Relaxed crystal structures

Ge2P2S6 (Pc), relaxed in r2SCAN+rVV10:
{"group": "Pc", "cell": {"a": 6.398, "b": 7.443, "c": 11.456, "beta": 123.29}, "sites": [["Ge", "2a", 0, 0.0947, 0], ["Ge", "2a", 0.4294, 0.3554, 0.4645], ["P", "2a", 0.8292, 0.3555, 0.3659], ["P", "2a", 0.8321, 0.1365, 0.2346], ["S", "2a", 0.0524, 0.4568, 0.8591], ["S", "2a", 0.2018, 0.0715, 0.3388], ["S", "2a", 0.4757, 0.4519, 0.276], ["S", "2a", 0.649, 0.0689, 0.7574], ["S", "2a", 0.6759, 0.2262, 0.0384], ["S", "2a", 0.9667, 0.2328, 0.5529]]}
